Relaxed structures: amorphous SiO2/HfO2 with an oxide layer of 75% U and 25% Nd

Each slab has the added oxide between SiO2 below and HfO2 above. Learned potentials melted, quenched and relaxed it. DFT then relaxed only its middle, for up to 12 steps.

A slab (Hf24Nd2O117Si24U6), relaxed in r2SCAN:
173
Lattice="10.5 0 0 0 10.5 0 0 0 30" pbc="T T F"
O 1.223 1.496 5.109
O 0.797 4.043 5.101
O 8.543 4.627 5.077
O 10.306 6.548 5.1
O 5.775 4.204 5.338
O 3.434 2.932 5.393
O 0.224 9.252 5.437
Si 10.056 5 5.582
Si 1.808 2.898 5.718
Si 1.114 0.074 5.89
Si 7.151 4.893 5.902
O 6.842 6.506 5.934
O 2.092 7.518 5.93
O 2.669 10.062 5.943
Si 0.482 7.724 5.982
O 4.549 8.046 6.24
Si 4.738 3.371 6.296
Si 3.081 8.616 6.577
Si 5.918 7.465 6.871
O 5.706 2.26 7.066
O 10.038 4.964 7.213
O 0.391 0.531 7.258
O 7.397 4.171 7.348
O 8.363 1.619 7.443
O 1.788 3.089 7.355
O 6.677 8.809 7.352
O 4.088 4.281 7.492
O 0.072 7.45 7.557
Si 7.131 2.637 7.833
Si 9.507 0.617 8.066
O 2.691 8.867 8.143
Si 2.647 4.184 8.227
O 1.87 5.605 8.217
Si 0.286 5.98 8.238
O 5.611 6.534 8.163
O 8.942 9.605 8.17
Si 7.537 9.067 8.698
O 3.598 0.525 9.18
O 7.017 2.518 9.424
O 6.774 10.368 9.415
O 9.818 1.312 9.499
Si 3.299 9.444 9.511
O 3.112 3.264 9.58
Si 5.708 7.231 9.654
O 7.251 7.851 9.714
O 10.3 5.932 9.751
O 4.572 8.42 9.862
Si 3.609 1.814 10.199
Si 6.615 1.21 10.3
O 2.139 9.554 10.671
O 5.122 1.563 10.828
O 5.721 6.065 10.755
Si 9.426 1.544 11.03
O 7.89 1.008 11.394
O 2.53 1.534 11.4
O 9.302 3.123 11.499
Si 1.665 0.205 11.749
O 0.055 0.678 11.819
O 6.507 3.633 11.812
Si 6.245 5.249 12.045
Nd 10.318 6.125 11.974
Si 8.034 3.671 12.423
O 7.95 5.367 12.367
O 0.531 8.055 12.636
O 3.819 7.779 12.706
O 8.244 8.503 12.759
O 2.006 5.316 13.019
O 5.274 5.535 13.262
O 1.919 10.19 13.254
O 6.588 0.64 13.839
O 8.122 2.933 13.831
Si 1.02 8.954 13.851
U 8.07 9.916 13.884
O 10.155 4.718 13.97
U 3.518 6.586 14.017
U 1.23 3.858 14.515
O 2.91 3.026 14.659
O 10.23 9.599 14.654
O 5.528 3.203 14.804
O 1.939 8.094 14.886
O 0.334 2.231 15.079
O 6.922 8.821 15.198
U 6.907 2.232 15.437
O 4.889 7.172 15.525
O 8.326 0.763 15.642
O 2.478 5.698 15.584
O 10.016 6.804 16.298
Si 6.14 7.88 16.271
O 5.411 1.186 16.473
Nd 0.089 0.457 16.629
O 2.454 0.937 16.575
Hf 1.386 7.088 16.744
U 3.682 2.336 16.765
O 7.978 3.77 16.765
O 7.32 6.86 16.783
O 1.945 3.562 17.184
O 4.946 3.7 17.256
Si 8.811 7.178 17.333
O 1.421 8.955 17.463
O 5.534 8.641 17.561
O 8.963 8.771 17.704
O 9.724 2.263 17.988
O 1.375 6.151 18.49
U 8.602 3.685 18.623
O 9.053 6.317 18.706
O 6.818 2.401 18.919
O 3.562 2.665 19.05
O 3.576 0.088 19.128
Hf 1.973 4.19 19.081
O 0.087 0.198 19.183
O 6.942 4.981 19.192
O 3.776 5.227 19.199
Hf 5.294 3.817 19.407
Hf 5.174 9.258 19.381
Hf 1.806 9.414 19.368
O 7.094 10.128 19.438
O 10.486 4.292 19.5
Hf 9.014 9.261 19.672
O 3.281 8.153 19.813
O 0.366 8.215 20.106
Hf 10.423 6.249 20.402
O 5.599 7.586 20.406
O 8.753 2.501 20.576
O 1.71 2.613 20.616
Hf 7.012 1.263 20.663
Hf 3.506 1.389 20.705
Hf 7.163 6.321 20.738
Hf 3.742 6.475 20.729
Hf 0.027 1.53 20.765
O 8.482 7.783 20.809
O 5.287 2.48 20.941
O 1.842 5.538 21.069
O 1.815 0.075 21.172
O 8.884 0.1 21.228
O 5.342 5.171 21.21
O 8.822 5.218 21.233
O 5.224 10.479 21.163
O 0.05 1.191 22.832
O 3.556 1.188 22.827
O 7.061 1.188 22.827
O 0.059 6.443 22.841
O 3.566 6.442 22.832
O 7.06 6.441 22.836
O 0.057 3.917 23.03
O 3.56 3.914 23.018
O 7.059 3.913 23.027
O 0.055 9.163 23.033
O 3.556 9.162 23.026
O 7.059 9.16 23.028
Hf 1.81 5.033 23.317
Hf 5.31 5.032 23.315
Hf 8.807 5.033 23.323
Hf 1.806 10.28 23.316
Hf 5.308 10.276 23.31
Hf 8.806 10.28 23.316
Hf 0.056 2.445 24.417
Hf 3.558 2.445 24.409
Hf 7.057 2.44 24.413
Hf 0.057 7.696 24.426
Hf 3.559 7.694 24.419
Hf 7.057 7.693 24.423
O 5.308 1.149 24.779
O 8.803 1.15 24.79
O 1.805 1.153 24.783
O 1.811 3.593 24.839
O 5.305 3.591 24.839
O 8.805 3.592 24.847
O 1.816 6.401 24.791
O 5.309 6.398 24.792
O 8.807 6.4 24.798
O 1.807 8.844 24.847
O 5.307 8.842 24.843
O 8.805 8.844 24.851

A slab (Hf24Nd2O117Si24U6), relaxed in r2SCAN:
173
Lattice="10.5 0 0 0 10.5 0 0 0 30" pbc="T T F"
O 5.078 5.465 5.137
O 4.267 8.167 5.084
O 4.216 2.88 5.212
O 3.462 0.288 5.327
O 9.48 2.924 5.524
O 1.594 2.156 5.606
O 6.843 3.628 5.576
O 1.657 8.867 5.723
Si 5.261 3.991 5.837
Si 5.203 6.975 5.763
Si 3.259 9.254 5.834
Si 3.172 1.799 5.883
O 6.788 7.422 5.865
O 10.28 0.239 5.959
O 8.656 5.58 6.047
O 9.494 8.159 6.095
Si 0.085 1.847 6.155
Si 8.335 3.964 6.151
Si 0.212 9.227 6.446
Si 8.275 7.118 6.527
O 4.516 6.729 7.203
O 4.916 3.97 7.45
O 3.715 9.208 7.405
O 3.427 1.845 7.494
O 8.313 3.641 7.731
O 0.013 2.103 7.757
O 8.092 7.309 8.147
O 0.502 9.185 8.065
Si 3.869 7.798 8.202
Si 4.4 2.756 8.423
Si 9.313 2.744 8.625
O 0.035 6.572 8.605
O 2.362 7.375 8.63
O 5.733 1.923 8.818
Si 0.913 7.912 9.045
O 8.426 1.532 9.221
O 10.113 3.789 9.545
O 4.668 7.989 9.592
Si 10.267 5.388 9.701
Si 7.804 6.862 9.653
Si 6.94 1.702 9.836
O 3.74 3.294 9.835
O 6.388 6.087 9.792
O 8.848 5.828 10.318
O 1.081 5.538 10.584
Si 5.165 6.804 10.578
O 7.811 8.173 10.618
O 0.832 8.303 10.644
O 7.082 3.043 10.726
O 6.592 0.441 10.772
O 4.022 5.714 10.827
Si 3.787 4.166 11.234
O 5.727 7.428 11.964
Si 7.253 8.01 12.142
Si 6.601 3.283 12.232
O 5.029 3.694 12.193
O 2.427 4.141 12.166
Si 1.281 5.325 12.159
Si 6.277 0.271 12.34
Si 1.202 8.242 12.272
O 4.707 0.051 12.588
O 1.944 6.754 12.644
O 2.401 9.324 12.559
O 10.268 5.075 12.733
O 7.131 9.479 12.847
O 7.641 4.305 12.879
O 8.143 6.918 12.933
O 6.598 1.784 13.003
Si 8.752 5.425 13.321
O 0.043 8.325 13.344
Si 3.616 9.795 13.522
O 4.269 8.494 14.26
O 3.693 5.415 14.582
O 3.168 0.346 14.694
O 8.859 5.48 14.899
O 8.929 9.933 15.096
O 1.131 5.962 15.176
U 3.005 6.965 15.157
O 5.947 3.878 15.287
O 5.877 0.248 15.358
O 7.996 2.068 15.395
U 5.777 2.065 15.459
Nd 9.91 7.679 15.53
O 0.052 3.532 15.834
O 1.982 8.455 15.876
O 1.128 1.074 16.422
O 7.689 7.199 16.392
U 9.067 0.655 16.493
O 4.933 6.92 16.474
U 6.174 8.357 16.706
U 2.713 0.172 16.783
Nd 8.076 4.286 16.753
U 1.238 4.521 16.772
O 3.913 1.998 16.974
O 4.31 9.541 17.244
O 2.556 5.755 17.267
O 7.242 9.752 17.307
O 6.451 2.434 17.408
O 10.045 5.766 17.378
O 9.967 9.542 17.374
O 9.309 2.282 17.555
Hf 5.002 2.71 18.82
O 0.861 3.839 18.826
O 6.054 4.606 18.78
O 2.837 0.213 18.896
O 5.833 7.815 18.916
O 3.569 4.186 19.169
O 8.694 4.283 19.196
O 8.551 7.714 19.203
O 0.557 7.777 19.161
O 0.406 0.744 19.287
O 5.443 0.732 19.281
O 8.417 0.662 19.273
O 3.342 7.683 19.266
Hf 4.576 6.005 19.442
Hf 9.842 6.121 19.413
Hf 4.506 9.452 19.525
Hf 9.847 9.46 19.538
Hf 9.792 2.412 19.596
O 6.073 2.684 20.581
Hf 2.089 4.071 20.633
Hf 7.223 4.353 20.633
Hf 1.874 0.734 20.726
Hf 7.019 0.772 20.678
O 0.853 5.812 20.716
Hf 1.906 7.671 20.681
Hf 7.197 7.773 20.688
O 6 6.054 20.876
O 6.011 9.432 20.918
O 3.269 2.335 21.037
O 0.745 2.533 21.019
O 0.791 9.436 20.997
O 3.339 5.898 21.11
O 8.566 6.008 21.13
O 8.486 2.494 21.156
O 8.536 9.424 21.161
O 3.3 9.515 21.15
O 2.141 0.708 22.797
O 7.391 0.705 22.797
O 2.141 4.206 22.798
O 7.388 4.207 22.799
O 2.141 7.707 22.796
O 7.391 7.703 22.796
O 4.668 0.708 22.998
O 9.921 0.704 22.997
O 4.668 4.21 22.997
O 9.918 4.202 22.998
O 4.67 7.708 22.995
O 9.919 7.705 22.994
Hf 3.558 2.458 23.281
Hf 8.808 2.453 23.282
Hf 3.557 5.959 23.282
Hf 8.808 5.954 23.281
Hf 3.558 9.457 23.282
Hf 8.809 9.456 23.281
Hf 0.897 0.703 24.384
Hf 6.144 0.706 24.384
Hf 0.894 4.202 24.384
Hf 6.143 4.207 24.385
Hf 0.893 7.703 24.383
Hf 6.146 7.706 24.383
O 2.192 2.455 24.754
O 4.998 2.459 24.81
O 7.439 2.455 24.753
O 10.251 2.453 24.809
O 2.192 5.957 24.755
O 5.001 5.96 24.808
O 7.442 5.958 24.756
O 10.252 5.954 24.806
O 2.192 9.455 24.754
O 5 9.456 24.808
O 7.441 9.458 24.753
O 10.251 9.454 24.808

A slab (Hf24Nd2O117Si24U6), relaxed in r2SCAN:
173
Lattice="10.5 0 0 0 10.5 0 0 0 30" pbc="T T F"
O 6.141 0.869 5.187
O 4.824 8.987 5.308
O 6.362 3.542 5.414
O 5.346 5.989 5.365
O 8.602 1.873 5.474
O 3.577 0.885 5.807
Si 7.016 2.098 5.814
Si 4.957 0.007 5.915
O 0.947 1.643 5.948
O 10.083 3.88 5.937
O 1.465 5.712 6.041
O 9.335 6.486 5.998
Si 5.143 7.518 5.975
Si 9.977 2.309 6.283
Si 5.979 4.816 6.343
Si 10.425 5.354 6.493
O 6.708 7.78 6.455
Si 2.174 0.802 6.628
O 1.809 9.721 6.6
O 3.753 7.246 6.838
Si 7.979 6.825 6.873
O 7.331 5.355 7.063
Si 2.366 6.455 7.192
O 6.782 2.084 7.427
O 5.356 10.391 7.513
O 5.014 4.557 7.624
O 1.222 7.476 7.737
O 9.706 1.882 7.829
Si 1.21 9.049 7.947
O 10.347 5.186 8.109
O 2.41 1.189 8.224
O 8.545 7.534 8.193
O 10.334 9.829 8.222
Si 6.513 0.741 8.284
O 2.702 5.34 8.319
O 7.905 10.429 8.302
Si 9.359 0.531 8.664
Si 4.13 4.897 8.94
O 2.122 9.342 9.248
Si 2.576 2.186 9.523
O 3.692 3.365 9.499
Si 9.914 4.91 9.64
O 5.957 1.081 9.767
Si 8.672 7.354 9.791
O 1.134 2.801 9.895
O 8.631 5.775 10.026
O 9.295 3.485 10.057
O 4.793 5.762 10.115
O 9.658 0.914 10.21
O 7.287 7.827 10.428
O 10.025 7.907 10.537
O 0.66 5.456 10.607
Si 2.689 9.941 10.616
O 2.743 1.078 10.695
Si 10.267 2.359 10.652
O 2.843 7.354 10.693
O 4.297 9.665 10.693
Si 5.441 0.261 11.063
Si 4.126 6.585 11.367
O 6.657 9.875 11.645
U 1.105 7.057 11.804
Si 6.695 8.279 11.834
O 1.76 9.441 11.864
O 5.287 7.482 12.085
O 10.356 2.479 12.243
O 5.053 1.18 12.321
O 3.309 5.745 12.463
O 10.142 6.139 13.055
O 7.707 8.113 13.105
O 9.632 0.323 13.515
Si 9.998 1.922 13.727
O 1.594 7.579 13.691
Si 4.976 0.706 13.882
Nd 1.418 10.02 14.106
O 3.565 0.081 14.262
O 6.156 10.088 14.251
O 8.828 2.681 14.509
O 0.905 1.893 14.576
U 8.102 9.54 14.555
O 5.497 2.003 14.712
Nd 3.302 5.962 14.808
O 1.246 5.008 14.948
O 8.013 6.052 14.916
O 9.832 8.575 14.865
O 3.511 3.495 14.98
U 10.072 6.197 15.065
O 5.362 5.27 15.279
O 8.255 0.349 15.878
Si 6.786 5.682 15.946
U 4.812 3.077 16.3
O 9.972 4.193 16.437
Hf 8.382 2.597 16.498
U 1.297 3.241 16.515
O 7.107 4.192 16.531
O 10.11 6.809 16.837
O 2.982 7.249 16.79
O 2.961 1.914 16.931
O 6.622 6.926 16.922
O 10.253 1.802 17.017
O 6.422 1.891 17.044
O 2.775 4.483 17.023
O 4.804 5.644 18.638
O 8.371 2.918 18.67
O 4.745 2.995 18.653
O 1.205 5.663 18.745
U 3.024 6.862 18.702
O 1.319 0.439 18.836
O 4.771 0.455 18.821
O 8.286 0.458 18.808
O 1.267 2.977 18.752
O 8.313 5.659 18.777
O 1.255 8.164 18.755
O 4.791 8.159 18.765
O 8.317 8.165 18.803
Hf 6.594 6.869 18.972
Hf 3.041 1.522 19.127
Hf 6.528 1.52 19.122
Hf 10.06 1.512 19.146
Hf 9.978 6.848 19.063
Hf 1.266 4.299 20.321
Hf 4.789 4.29 20.259
Hf 8.288 4.26 20.252
Hf 1.298 9.469 20.311
Hf 4.789 9.469 20.307
Hf 8.281 9.479 20.3
O 3.042 5.391 20.427
O 6.517 5.359 20.468
O 3.046 0.085 20.601
O 6.53 0.082 20.573
O 10.044 0.068 20.582
O 10.028 5.368 20.563
O 3.046 2.842 20.71
O 6.526 2.839 20.682
O 10.053 2.831 20.726
O 3.025 8.056 20.673
O 6.53 8.074 20.719
O 10.057 8.057 20.743
O 1.288 3.962 22.41
O 4.781 3.965 22.408
O 8.289 3.962 22.407
O 1.286 9.211 22.405
O 4.781 9.214 22.405
O 8.289 9.212 22.403
O 1.29 1.435 22.6
O 4.789 1.439 22.599
O 8.29 1.437 22.601
O 1.292 6.684 22.601
O 4.789 6.688 22.6
O 8.291 6.686 22.595
Hf 3.039 2.556 22.893
Hf 6.54 2.554 22.891
Hf 10.041 2.553 22.893
Hf 3.039 7.805 22.891
Hf 6.541 7.803 22.886
Hf 10.042 7.803 22.888
Hf 1.29 5.218 23.994
Hf 4.789 5.221 23.991
Hf 8.291 5.22 23.988
Hf 1.289 10.467 23.99
Hf 4.789 10.47 23.989
Hf 8.29 10.466 23.988
O 3.041 1.12 24.419
O 6.54 1.118 24.418
O 10.04 1.116 24.419
O 3.038 3.929 24.365
O 6.539 3.929 24.359
O 10.04 3.926 24.363
O 3.042 6.371 24.421
O 6.543 6.369 24.415
O 10.039 6.369 24.417
O 3.037 9.178 24.361
O 6.54 9.178 24.354
O 10.039 9.175 24.357

A slab (Hf24Nd2O117Si24U6), relaxed in r2SCAN:
173
Lattice="10.5 0 0 0 10.5 0 0 0 30" pbc="T T F"
O 1.266 4.502 5.098
O 0.423 7.21 5.206
O 9.204 5.132 5.274
O 2.024 1.841 5.423
O 6.231 4.824 5.463
O 7.524 7.031 5.531
O 1.295 9.807 5.491
O 9.134 9.117 5.646
O 6.347 9.361 5.612
Si 0.225 5.643 5.662
O 3.734 3.728 5.807
Si 2.143 3.384 5.927
Si 7.704 5.474 5.869
Si 0.193 8.676 5.931
O 3.873 10.435 6.015
Si 7.675 8.526 6.093
Si 2.305 0.413 6.157
Si 4.957 4.532 6.491
Si 5.14 9.681 6.688
O 4.251 5.845 7.129
O 0.579 5.734 7.256
O 7.866 5.01 7.418
O 4.654 8.32 7.427
O 1.551 3.405 7.468
O 0.396 8.59 7.523
O 2.048 0.667 7.74
O 5.615 3.677 7.708
O 7.579 8.41 7.718
O 5.914 10.472 7.889
O 7.849 2.363 8.157
Si 7.139 3.821 8.237
Si 4.088 7.032 8.217
Si 1.022 4.642 8.38
O 2.556 7.418 8.567
Si 7.001 9.549 8.713
Si 1.189 8.236 8.871
O 8.35 10.449 9.018
Si 2.297 0.516 9.31
O 10.227 4.243 9.359
Si 7.956 1.441 9.462
O 2.176 4.974 9.471
O 5.058 6.885 9.477
O 3.864 0.487 9.743
O 1.661 9.59 9.664
O 6.968 4.17 9.798
O 1.558 1.768 10.005
O 0.247 7.611 10.015
O 6.469 8.893 10.113
O 6.544 1.118 10.207
O 8.845 2.256 10.507
Si 4.988 1.063 10.731
Si 9.591 3.69 10.77
Si 5.689 7.61 10.811
O 4.358 5.098 10.906
O 4.73 2.616 11.026
Si 2.716 4.951 11.015
O 6.86 6.547 11.424
Si 1.527 2.346 11.524
Si 0 8.313 11.477
U 5.944 4.165 11.625
O 8.708 4.798 11.591
O 2.595 3.503 11.725
O 9.903 9.827 11.66
O 0.172 3.155 11.832
O 2.141 6.058 11.968
O 4.626 7.886 11.954
O 5.166 0.267 12.125
O 9.39 7.327 12.076
Si 8.268 6.239 12.283
O 1.729 1.027 12.441
O 1.241 8.513 12.526
O 6.936 2.716 12.568
U 7.077 0.612 12.999
O 5.322 4.881 13.392
O 7.195 9.342 13.357
Nd 3.034 7.355 13.483
U 0.37 10.433 13.546
O 8.893 0.979 13.599
O 7.998 6.132 13.851
O 9.849 9.228 14.634
O 5.878 1.321 14.7
O 0.763 1.624 14.763
O 0.194 6.465 14.805
O 1.933 9.469 14.949
Si 5.139 5.152 15.018
O 5.295 6.786 15.2
O 3.569 4.9 15.262
U 9.169 7.205 15.47
O 6.155 4.231 15.843
O 9.122 2.678 15.958
O 6.083 9.596 16.108
Si 0.021 1.914 16.169
O 2.929 7.495 16.482
U 5.379 0.866 16.57
O 7.931 7.995 16.602
Hf 4.915 8.033 16.706
O 8.425 5.646 16.819
U 1.748 9.164 16.942
O 0.155 0.499 17.014
Hf 7.765 3.74 16.978
O 3.701 9.85 16.971
O 3.993 2.206 17.197
Nd 2.59 4.29 17.196
O 0.827 2.864 17.265
O 0.158 7.848 17.278
O 6.942 1.963 17.475
O 5.711 7.309 18.273
O 5.456 0.415 18.642
O 6.682 4.701 18.648
Hf 7.58 6.586 18.587
O 8.885 3.007 18.819
O 1.789 5.745 18.872
O 2.029 8.549 18.913
O 1.951 0.648 18.952
Hf 0.132 1.736 19.03
O 9.418 5.651 19.038
O 9.031 0.502 19.113
Hf 3.852 1.543 19.316
O 2.894 3.314 19.324
Hf 0.296 7.093 19.337
O 8.678 8.081 19.463
Hf 7.237 1.693 19.567
O 5.369 2.625 20.016
O 0.436 3.25 20.392
Hf 9.18 4.337 20.528
Hf 2.098 4.645 20.55
Hf 5.847 4.499 20.567
Hf 9.071 9.67 20.603
Hf 1.927 9.844 20.572
O 0.358 8.505 20.787
O 7.534 3.193 20.939
O 7.408 5.834 20.855
O 7.434 0.331 21.041
O 0.316 0.534 20.956
O 3.609 0.456 20.985
O 3.979 5.385 20.962
O 0.386 5.787 21.064
O 2.139 4.526 22.687
O 5.642 4.518 22.69
O 9.139 4.521 22.688
O 2.134 9.772 22.687
O 5.64 9.769 22.692
O 9.13 9.772 22.691
O 2.139 1.796 22.889
O 5.639 1.793 22.896
O 9.137 1.797 22.891
O 2.137 7.049 22.873
O 5.636 7.042 22.881
O 9.134 7.046 22.877
Hf 0.386 0.682 23.177
Hf 3.887 0.682 23.183
Hf 7.388 0.679 23.184
Hf 0.385 5.931 23.165
Hf 3.885 5.929 23.171
Hf 7.386 5.927 23.171
Hf 2.139 3.268 24.273
Hf 5.641 3.264 24.277
Hf 9.141 3.267 24.275
Hf 2.135 8.512 24.266
Hf 5.637 8.51 24.271
Hf 9.135 8.511 24.269
O 0.388 4.557 24.638
O 3.886 4.556 24.643
O 7.391 4.555 24.645
O 0.382 9.801 24.642
O 3.882 9.8 24.645
O 0.39 2.116 24.704
O 3.888 2.116 24.709
O 7.39 2.114 24.712
O 0.387 7.361 24.693
O 3.883 7.36 24.697
O 7.386 7.358 24.698
O 7.385 9.799 24.651

A slab (Hf24Nd2O117Si24U6), relaxed in r2SCAN:
173
Lattice="10.5 0 0 0 10.5 0 0 0 30" pbc="T T F"
O 4.432 2.27 5.1
O 1.666 3.479 5.217
O 6.175 0.134 5.385
O 9.395 3.806 5.444
O 7.003 2.709 5.518
Si 5.783 1.675 5.827
Si 3.135 2.977 5.833
O 8.606 9.774 5.769
O 6.801 7.912 6.042
O 7.207 5.324 6.06
O 0.163 8.031 6.092
Si 0.353 3.848 6.168
Si 7.929 3.869 6.17
Si 7.053 9.508 6.211
O 0.58 0.2 6.325
O 3.737 4.37 6.398
O 2.503 6.864 6.545
Si 10.016 9.482 6.508
O 2.725 1.775 6.838
O 0.433 5.36 6.785
Si 6.63 6.561 6.947
Si 0.928 6.899 6.998
Si 3.577 5.791 7.144
O 5.041 6.431 7.235
Si 1.262 1.297 7.328
O 0.365 2.667 7.315
O 5.627 1.62 7.461
O 8.175 3.65 7.757
O 6.676 9.743 7.784
O 9.646 9.429 8.076
O 7.392 6.573 8.391
Si 6.426 0.661 8.519
O 2.892 5.455 8.575
O 0.65 7.372 8.553
O 1.536 0.612 8.757
O 7.923 1.244 8.782
Si 8.226 2.79 9.117
Si 10.2 8.482 9.276
O 5.292 5.106 9.665
O 5.443 0.521 9.776
Si 7.542 7.056 9.898
O 9.559 2.889 10.004
Si 3.739 5.471 10.023
O 7.035 3.242 10.092
O 9.014 7.715 10.094
O 6.26 7.962 10.19
Si 1.369 0.236 10.305
O 0.471 9.385 10.379
Si 6.394 4.554 10.724
O 2.875 10.469 10.716
O 3.861 6.959 10.751
O 7.564 5.714 10.863
Si 4.402 0.369 11.002
O 3.262 4.274 11.048
O 0.783 1.417 11.232
Si 5.095 7.906 11.337
Si 10.14 2.528 11.483
O 4.364 1.81 11.748
O 4.811 9.466 11.718
O 0.2 3.975 12.026
Si 4.155 3.384 12.148
O 5.624 4.117 12.061
O 7.638 9.566 12.17
O 9.057 1.912 12.536
O 1.222 6.608 12.643
U 9.945 5.791 12.717
O 5.764 7.359 12.692
O 8.383 4.584 13.299
O 9.024 7.335 13.287
O 3.574 3.453 13.645
U 7.104 8.785 13.652
Si 9.083 1.457 14.1
O 5.535 10.284 14.214
O 0.1 1.153 14.544
O 8.162 0.196 14.593
O 0.261 5.653 14.739
O 3.451 8.26 14.729
O 6.184 3.898 14.762
Si 7.785 4.156 14.759
U 2.087 6.885 14.785
O 0.696 8.496 14.846
O 2.676 0.469 14.854
O 8.468 2.669 15.094
O 6.506 7.969 15.14
O 3.825 5.612 15.365
U 4.323 3.665 15.727
Hf 0.731 10.216 15.732
U 4.198 10.18 15.651
O 8.155 5.329 15.777
O 5.047 1.674 16.145
O 1.576 6.649 16.633
Hf 10.003 6.136 16.706
Nd 7.338 0.991 16.828
O 8.735 7.71 16.841
O 2.696 3.452 16.919
O 2.382 9.68 17.011
Nd 6.58 6.524 17.106
O 5.541 9.673 17.053
O 9.785 10.235 17.087
O 5.451 4.337 17.327
O 9.877 4.403 17.525
O 10.335 7.049 18.616
O 4.825 7.267 18.641
Hf 9.256 8.826 18.557
Si 2.322 9.929 18.616
O 7.459 10.248 18.718
O 2.295 1.045 18.846
O 7.525 2.448 18.817
O 0.241 2.321 19.019
Hf 2.308 3.373 18.953
O 7.485 5.051 18.953
O 7.426 7.761 18.988
O 4.296 2.37 19.05
Hf 5.789 9.035 19.241
O 0.88 9.446 19.171
Hf 9.287 3.871 19.324
O 3.752 9.645 19.332
Hf 5.693 3.87 19.395
O 3.694 4.779 19.516
O 0.946 4.716 19.687
Hf 4.125 6.531 20.419
O 9.276 10.476 20.378
U 0.592 0.89 20.495
Hf 3.956 1.057 20.524
Hf 7.53 1.185 20.459
Hf 0.419 6.5 20.473
O 5.763 0.072 20.602
Hf 7.566 6.432 20.551
O 5.797 5.335 20.809
O 9.223 5.26 20.794
O 2.272 7.309 20.846
O 2.291 2.523 20.92
O 9.262 7.812 20.923
O 9.134 2.497 20.992
O 5.893 2.565 20.997
O 5.736 7.892 20.987
O 2.173 10.492 21.201
O 0.5 1.383 22.632
O 4.001 1.387 22.632
O 7.507 1.383 22.633
O 0.499 6.633 22.633
O 3.998 6.636 22.631
O 7.507 6.635 22.633
O 0.499 3.912 22.828
O 3.996 3.914 22.825
O 7.497 3.912 22.83
O 0.496 9.162 22.832
O 3.995 9.163 22.828
O 7.493 9.161 22.831
Hf 2.247 2.8 23.115
Hf 5.746 2.802 23.117
Hf 9.248 2.799 23.116
Hf 9.245 8.049 23.119
Hf 2.245 8.051 23.117
Hf 5.744 8.05 23.119
Hf 0.497 0.136 24.218
Hf 3.996 0.136 24.217
Hf 7.497 0.135 24.217
Hf 0.499 5.385 24.217
Hf 3.997 5.386 24.216
Hf 7.5 5.385 24.217
O 2.246 1.431 24.588
O 5.748 1.43 24.587
O 9.248 1.429 24.59
O 2.249 4.239 24.642
O 5.745 4.24 24.641
O 9.248 4.239 24.64
O 2.247 6.681 24.59
O 5.748 6.679 24.587
O 9.249 6.68 24.592
O 2.247 9.491 24.643
O 5.742 9.489 24.645
O 9.244 9.489 24.642
